Relaxed crystal structures

Mg2InCr3S8 (R-3m), relaxed in r2SCAN:
{"group": "R-3m", "cell": {"a": 7.269, "c": 18.118}, "sites": [["Mg", "6c", 0, 0, 0.3748], ["In", "3a", 0, 0, 0], ["Cr", "9d", 0.5, 0, 0.5], ["S", "6c", 0, 0, 0.2376], ["S", "18h", 0.1556, 0.8444, 0.0933]]}

InCr5S8 (C2/m), relaxed in r2SCAN:
{"group": "C2/m", "cell": {"a": 17.769, "b": 3.471, "c": 8.653, "beta": 104.82}, "sites": [["In", "2a", 0, 0, 0], ["Cr", "2d", 0, 0.5, 0.5], ["Cr", "4i", 0.1569, 0, 0.4786], ["Cr", "4i", 0.205, 0, 0.8325], ["S", "4i", 0.7382, 0, 0.6547], ["S", "4i", 0.0744, 0, 0.6553], ["S", "4i", 0.6706, 0, 0.987], ["S", "4i", 0.5853, 0, 0.3242]]}

In2CrS4 (I41/amd), relaxed in r2SCAN:
{"group": "I4_1/amd", "origin": 2, "cell": {"a": 7.838, "c": 9.878}, "sites": [["Cr", "4a", 0, 0.75, 0.125], ["In", "8d", 0, 0, 0.5], ["S", "16h", 0, 0.4754, 0.2367]]}

CrS (P4/nmm), relaxed in r2SCAN:
{"group": "P4/nmm", "origin": 2, "cell": {"a": 4.416, "c": 9.839}, "sites": [["Cr", "2a", 0.75, 0.25, 0], ["S", "2c", 0.25, 0.25, 0.0848]]}

In2CrTe3S (Pmmn), relaxed in r2SCAN:
{"group": "Pmmn", "origin": 2, "cell": {"a": 4.473, "b": 4.455, "c": 23.304}, "sites": [["Cr", "2b", 0.25, 0.75, -0.0013], ["S", "2a", 0.25, 0.25, 0.0343], ["Te", "2a", 0.25, 0.25, 0.8541], ["In", "2b", 0.25, 0.75, 0.2136], ["Te", "2a", 0.25, 0.25, 0.2944], ["In", "2b", 0.25, 0.75, 0.6249], ["Te", "2a", 0.25, 0.25, 0.5568]]}

Fe2InCrS6 (P-1), relaxed in r2SCAN:
{"group": "P-1", "cell": {"a": 8.05, "b": 7.375, "c": 7.096, "alpha": 89.94, "beta": 102.46, "gamma": 76.65}, "sites": [["Fe", "2i", 0.17, 0.9552, 0.7928], ["Fe", "2i", 0.1647, 0.4596, 0.7955], ["Cr", "2i", 0.3246, 0.1661, 0.3249], ["In", "2i", 0.3289, 0.667, 0.3077], ["S", "2i", 0.3368, 0.9348, 0.0913], ["S", "2i", 0.343, 0.3933, 0.0913], ["S", "2i", 0.3533, 0.9224, 0.5728], ["S", "2i", 0.3297, 0.4062, 0.5623], ["S", "2i", -0.0001, 0.2485, 0.2502], ["S", "2i", 0.9835, 0.7563, 0.2561]]}

Fe2InCrS6 (C2/c), relaxed in r2SCAN:
{"group": "C2/c", "cell": {"a": 6.319, "b": 10.909, "c": 12.304, "beta": 110.67}, "sites": [["Cr", "4e", 0, 0.3288, 0.25], ["In", "4e", 0, 0.6786, 0.25], ["Fe", "8f", 0.1325, 0.0028, 0.4229], ["S", "8f", 0.7481, 0.9907, 0.3761], ["S", "8f", 0.2425, 0.1809, 0.37], ["S", "8f", 0.2853, 0.8366, 0.3743]]}

Fe2InCrSe6 (P21/m), relaxed in r2SCAN:
{"group": "P2_1/m", "cell": {"a": 6.681, "b": 3.86, "c": 19.158, "beta": 97.1}, "sites": [["Cr", "2e", 0.8131, 0.25, 0.1641], ["In", "2e", 0.3085, 0.75, 0.1466], ["Fe", "2e", 0.5495, 0.25, 0.3612], ["Fe", "2e", 0.0449, 0.75, 0.3607], ["Se", "2e", 0.0848, 0.25, 0.0842], ["Se", "2e", 0.6496, 0.75, 0.0911], ["Se", "2e", 0.5213, 0.25, 0.2397], ["Se", "2e", 0.9977, 0.75, 0.2381], ["Se", "2e", 0.8921, 0.25, 0.4105], ["Se", "2e", 0.388, 0.75, 0.4082]]}

Fe2InCrSe6 (C2/m), relaxed in r2SCAN:
{"group": "C2/m", "cell": {"a": 6.661, "b": 11.61, "c": 12.998, "beta": 90.73}, "sites": [["Cr", "4g", 0, 0.3335, 0], ["In", "4i", 0.3324, 0, 0.2747], ["Fe", "8j", 0.8295, 0.1692, 0.2873], ["Se", "4i", 0.3117, 0, 0.0809], ["Se", "8j", 0.8231, 0.1796, 0.1089], ["Se", "4i", 0.6863, 0, 0.3641], ["Se", "8j", 0.1552, 0.1739, 0.3672]]}

FeInCrS4 (Imma), relaxed in r2SCAN:
{"group": "Imma", "cell": {"a": 7.34, "b": 7.177, "c": 10.39}, "sites": [["Fe", "4e", 0, 0.25, 0.8779], ["Cr", "4b", 0, 0, 0.5], ["In", "4c", 0.25, 0.25, 0.25], ["S", "8h", 0, 0.5016, 0.2657], ["S", "8i", 0.2279, 0.25, 0.5019]]}

CoInCrS4 (Imma), relaxed in r2SCAN:
{"group": "Imma", "cell": {"a": 7.271, "b": 7.184, "c": 10.319}, "sites": [["Co", "4e", 0, 0.25, 0.8738], ["Cr", "4b", 0, 0, 0.5], ["In", "4c", 0.25, 0.25, 0.25], ["S", "8h", 0, 0.5018, 0.2652], ["S", "8i", 0.2293, 0.25, 0.5028]]}
